Relaxed point defects in TbCo2P2 (I4/mmm)

Each is one defect in a periodic cell, named by the atoms that it adds and removes. Nearby atoms may have rearranged, and its site needn't be the most stable one. Unless it was free, the lattice is the bulk crystal's, which may come from another functional.

One interstitial H atom (Co8HP8Tb4, net moment 0.1 μB), relaxed in r2SCAN with the lattice free:
21
Lattice="3.8577 3.8732 0 3.8577 0 -9.3265 -15.431 0.0001 18.653" pbc="T T T"
Co 3.853 1.896 -6.97
Co 5.782 3.833 -7.021
H 3.853 1.896 -5.442
P 3.853 3.833 -3.467
Co 1.925 3.833 -2.354
Co -0.004 1.896 -2.349
P 1.925 1.896 -1.233
Tb -0.004 3.824 -0.034
P -1.923 1.896 1.159
Co -1.933 3.833 2.306
P -3.862 0.05 3.395
Tb -5.74 1.896 4.664
Tb -1.984 1.896 4.664
P -3.862 3.833 5.86
Co -7.72 1.896 6.967
Co -5.791 3.833 6.973
P -5.792 1.896 8.093
P -9.658 1.896 10.485
Co -7.72 1.896 11.568
P -7.72 3.742 12.721
Tb -11.578 3.842 18.619
